Relaxed structures: Mg5Al9

One point defect at a time was put into Mg5Al9: Al-on-Mg antisite (16-fold site); Mg-on-Al antisite (site 2 of 3); Al vacancy (site 3 of 3). The perfect cell has 56 atoms. Its lattice was held, and the atoms relaxed.

Mg5Al9 (R-3m), relaxed in r2SCAN:
{"group": "R-3m", "cell": {"a": 5.358, "c": 32.183}, "sites": [["Al", "3b", 0, 0, 0.5], ["Al", "6c", 0, 0, 0.3626], ["Al", "18h", 0.0065, 0.5033, 0.7645], ["Mg", "3a", 0, 0, 0], ["Mg", "6c", 0, 0, 0.1826], ["Mg", "6c", 0, 0, 0.2778]]}

Mg5Al9 (R-3m), relaxed in PBEsol:
{"group": "R-3m", "cell": {"a": 5.372, "c": 32.155}, "sites": [["Al", "3b", 0, 0, 0.5], ["Al", "6c", 0, 0, 0.362], ["Al", "18h", 0.0065, 0.5033, 0.7642], ["Mg", "3a", 0, 0, 0], ["Mg", "6c", 0, 0, 0.1823], ["Mg", "6c", 0, 0, 0.2775]]}

A neutral Al-on-Mg antisite (16-fold site) in Mg5Al9 (R-3m), 56-atom cell, relaxed in r2SCAN:
{"group": "R3m", "cell": {"a": 10.716, "c": 32.183}, "sites": [["Al", "3a", 0, 0, 0.1828], ["Al", "3a", 0, 0, 0.3617], ["Al", "3a", 0, 0, 0.4996], ["Al", "3a", 0, 0, 0.6371], ["Al", "9b", 0.0001, 0.5001, 0.5002], ["Al", "9b", 0.0817, 0.1634, 0.9027], ["Al", "9b", 0.0848, 0.1696, 0.4307], ["Al", "9b", 0.1626, 0.0813, 0.0989], ["Al", "9b", 0.1682, 0.3363, 0.6962], ["Al", "9b", 0.1692, 0.3384, 0.9706], ["Al", "9b", 0.1703, 0.0851, 0.5685], ["Al", "18c", 0.003, 0.2509, 0.2351], ["Al", "18c", 0.0845, 0.4148, 0.4313], ["Mg", "3a", 0, 0, 0.2761], ["Mg", "3a", 0, 0, 0.7221], ["Mg", "3a", 0, 0, 0.8177], ["Mg", "3a", 0, 0, 0.9996], ["Mg", "9b", 0.0001, 0.5, 0.9998], ["Mg", "9b", 0.0008, 0.5004, 0.278], ["Mg", "9b", 0.0017, 0.5009, 0.7222], ["Mg", "9b", 0.0045, 0.5022, 0.8177], ["Mg", "9b", 0.1669, 0.3337, 0.516]]}

A neutral Al-on-Mg antisite (16-fold site) in Mg5Al9 (R-3m), 56-atom cell, relaxed in PBEsol:
{"group": "R3m", "cell": {"a": 10.744, "c": 32.155}, "sites": [["Al", "3a", 0, 0, 0.1823], ["Al", "3a", 0, 0, 0.361], ["Al", "3a", 0, 0, 0.4996], ["Al", "3a", 0, 0, 0.6377], ["Al", "9b", 0.0009, 0.5004, 0.5002], ["Al", "9b", 0.0817, 0.1634, 0.9031], ["Al", "9b", 0.0848, 0.1696, 0.4303], ["Al", "9b", 0.1626, 0.0813, 0.0988], ["Al", "9b", 0.1685, 0.337, 0.6957], ["Al", "9b", 0.1694, 0.3387, 0.9712], ["Al", "9b", 0.1702, 0.0851, 0.5687], ["Al", "18c", 0.0031, 0.2511, 0.2353], ["Al", "18c", 0.0846, 0.4149, 0.4311], ["Mg", "3a", 0, 0, 0.2757], ["Mg", "3a", 0, 0, 0.7224], ["Mg", "3a", 0, 0, 0.818], ["Mg", "3a", 0, 0, 0.9997], ["Mg", "9b", 0.0009, 0.5004, 0.2777], ["Mg", "9b", 0.0018, 0.5009, 0.7225], ["Mg", "9b", 0.0039, 0.502, 0.8179], ["Mg", "9b", 0.1667, 0.3334, 0.3333], ["Mg", "9b", 0.1668, 0.3336, 0.5157]]}

A neutral Mg-on-Al antisite (site 2 of 3) in Mg5Al9 (R-3m), 56-atom cell, relaxed in r2SCAN:
{"group": "R3m", "cell": {"a": 10.716, "c": 32.183}, "sites": [["Al", "3a", 0, 0, 0.0008], ["Al", "3a", 0, 0, 0.138], ["Al", "9b", 0.0034, 0.5017, 0], ["Al", "9b", 0.0819, 0.1638, 0.4041], ["Al", "9b", 0.0847, 0.1695, 0.9323], ["Al", "9b", 0.1637, 0.0819, 0.5982], ["Al", "9b", 0.1668, 0.3335, 0.1965], ["Al", "9b", 0.1697, 0.0848, 0.0698], ["Al", "9b", 0.1755, 0.351, 0.4707], ["Al", "18c", 0.0036, 0.2531, 0.7342], ["Al", "18c", 0.0852, 0.4148, 0.9312], ["Mg", "3a", 0, 0, 0.2228], ["Mg", "3a", 0, 0, 0.3183], ["Mg", "3a", 0, 0, 0.5003], ["Mg", "3a", 0, 0, 0.6803], ["Mg", "3a", 0, 0, 0.772], ["Mg", "3a", 0, 0, 0.8583], ["Mg", "9b", 0, 0.5, 0.7784], ["Mg", "9b", 0.0001, 0.5001, 0.6831], ["Mg", "9b", 0.0031, 0.5016, 0.2224], ["Mg", "9b", 0.167, 0.334, 0.6506], ["Mg", "9b", 0.1718, 0.3435, 0.8327]]}

A neutral Mg-on-Al antisite (site 2 of 3) in Mg5Al9 (R-3m), 56-atom cell, relaxed in PBEsol:
{"group": "R3m", "cell": {"a": 10.744, "c": 32.155}, "sites": [["Al", "3a", 0, 0, 0.5009], ["Al", "3a", 0, 0, 0.6385], ["Al", "9b", 0.0036, 0.5018, 0.5], ["Al", "9b", 0.0819, 0.1637, 0.9043], ["Al", "9b", 0.0847, 0.1695, 0.4322], ["Al", "9b", 0.1637, 0.0819, 0.098], ["Al", "9b", 0.1671, 0.3342, 0.6959], ["Al", "9b", 0.1697, 0.0849, 0.57], ["Al", "9b", 0.1748, 0.3495, 0.9713], ["Al", "18c", 0.0036, 0.2532, 0.2344], ["Al", "18c", 0.0852, 0.4148, 0.4309], ["Mg", "3a", 0, 0, 0.0002], ["Mg", "3a", 0, 0, 0.1802], ["Mg", "3a", 0, 0, 0.2721], ["Mg", "3a", 0, 0, 0.3581], ["Mg", "3a", 0, 0, 0.7231], ["Mg", "3a", 0, 0, 0.8187], ["Mg", "9b", 0.0003, 0.5001, 0.1828], ["Mg", "9b", 0.003, 0.5015, 0.7227], ["Mg", "9b", 0.1667, 0.3335, 0.6114], ["Mg", "9b", 0.167, 0.3341, 0.1509], ["Mg", "9b", 0.1717, 0.3435, 0.3326]]}

A neutral Al vacancy (site 3 of 3) in Mg5Al9 (R-3m), 56-atom cell, relaxed in r2SCAN (doubtful: the cell, or its vacuum, may be too small for this result):
55
Lattice="10.716 0 0 5.358 -9.2803 0 -5.358 3.0934 -10.7277" pbc="T T T"
Mg 5.41 -6.181 -10.718
Mg 8.058 -1.594 -10.718
Al 0.265 -3.295 -9.785
Al 5.667 -3.272 -9.794
Al -2.275 1.313 -9.825
Al 2.986 1.418 -9.785
Mg 2.888 -4.759 -8.972
Mg 8.268 -4.774 -8.958
Mg 5.566 -0.122 -8.972
Mg 0.224 -0.129 -8.934
Al 4.116 -7.007 -7.551
Al 6.823 -7.021 -7.616
Al 5.497 -4.749 -7.556
Al 1.502 -2.392 -7.551
Al 4.131 -2.385 -7.633
Al 6.861 -2.386 -7.556
Al 9.492 -2.398 -7.616
Al 2.823 -0.105 -7.551
Al 8.126 -0.061 -7.551
Al 9.655 -7.066 -7.535
Al 10.947 -4.829 -7.535
Mg 2.722 -4.622 -5.858
Mg 8.043 -4.644 -5.857
Mg 0.022 -0.013 -5.874
Mg 5.364 -0.046 -5.858
Al 13.289 -7.673 -5.438
Al 0.021 -3.119 -5.353
Al 2.712 1.541 -5.353
Al 5.362 -3.096 -5.347
Mg 5.338 -6.18 -4.843
Mg 10.675 -6.163 -4.806
Mg 2.652 -1.531 -4.812
Mg 8.021 -1.533 -4.843
Al 2.548 -6.082 -3.18
Al 7.905 -6.083 -3.151
Al 9.221 -3.804 -3.151
Al -0.127 -1.445 -3.174
Al -1.455 0.84 -3.215
Al 1.188 0.833 -3.174
Al 6.541 0.834 -3.18
Al 1.236 -3.802 -3.052
Al 3.866 -3.802 -3.141
Al 6.592 -3.806 -3.076
Al 5.225 -1.447 -3.141
Al 3.911 0.831 -3.052
Mg 5.163 -6.081 -1.768
Mg 7.848 -1.431 -1.768
Mg 10.529 -6.079 -1.739
Mg 2.465 -1.423 -1.727
Al 13.175 -7.606 -0.953
Al 7.724 -7.57 -0.914
Al 5.087 -2.937 -0.894
Al 10.417 -2.904 -0.914
Mg 15.874 -9.165 -0.324
Mg 7.909 -4.566 -0.152

A neutral Al vacancy (site 3 of 3) in Mg5Al9 (R-3m), 56-atom cell, relaxed in PBEsol (doubtful: the cell, or its vacuum, may be too small for this result):
55
Lattice="10.7436 0 0 5.3718 -9.3043 0 -5.3718 3.1014 -10.7184" pbc="T T T"
Al 0.233 -3.285 -9.795
Al 5.673 -3.275 -9.809
Al -2.449 1.414 -9.794
Al 2.961 1.44 -9.795
Mg 2.88 -4.783 -8.961
Mg 5.583 -0.103 -8.961
Mg 8.29 -4.786 -8.939
Mg 0.173 -0.1 -8.929
Al 4.134 -2.387 -7.656
Al 9.703 -7.096 -7.557
Al 6.827 -7.035 -7.625
Al 10.997 -4.855 -7.557
Al 5.502 -4.758 -7.559
Al 1.494 -2.393 -7.567
Al 6.872 -2.386 -7.559
Al 9.506 -2.395 -7.625
Al 2.819 -0.098 -7.567
Al 4.111 -7.017 -7.546
Al 8.133 -0.052 -7.546
Mg 8.06 -4.653 -5.851
Mg 2.721 -4.635 -5.854
Mg 0.008 -0.005 -5.869
Mg 5.375 -0.039 -5.854
Al 13.299 -7.678 -5.438
Al 0.015 -3.124 -5.361
Al 2.713 1.549 -5.361
Al 5.374 -3.103 -5.348
Mg 5.349 -6.199 -4.85
Mg 10.706 -6.181 -4.831
Mg 2.66 -1.536 -4.838
Mg 8.043 -1.533 -4.85
Al 2.558 -6.102 -3.164
Al 7.927 -6.1 -3.159
Al 9.246 -3.815 -3.159
Al -0.124 -1.451 -3.164
Al -1.454 0.839 -3.215
Al 1.195 0.833 -3.164
Al 6.564 0.836 -3.164
Al 1.244 -3.817 -3.059
Al 3.88 -3.818 -3.145
Al 6.612 -3.818 -3.052
Al 5.246 -1.452 -3.145
Al 3.927 0.831 -3.059
Mg 5.186 -6.116 -1.775
Mg 10.561 -6.098 -1.758
Mg 2.497 -1.442 -1.76
Mg 7.89 -1.433 -1.775
Al 7.782 -7.589 -0.912
Al 13.244 -7.646 -0.932
Al 5.086 -2.937 -0.886
Al 10.463 -2.945 -0.912
Mg 10.773 -9.301 -0.005
Mg 13.441 -4.679 -0.005
Mg 7.989 -4.613 -0.035
Mg 0.006 -0.003 -0.039
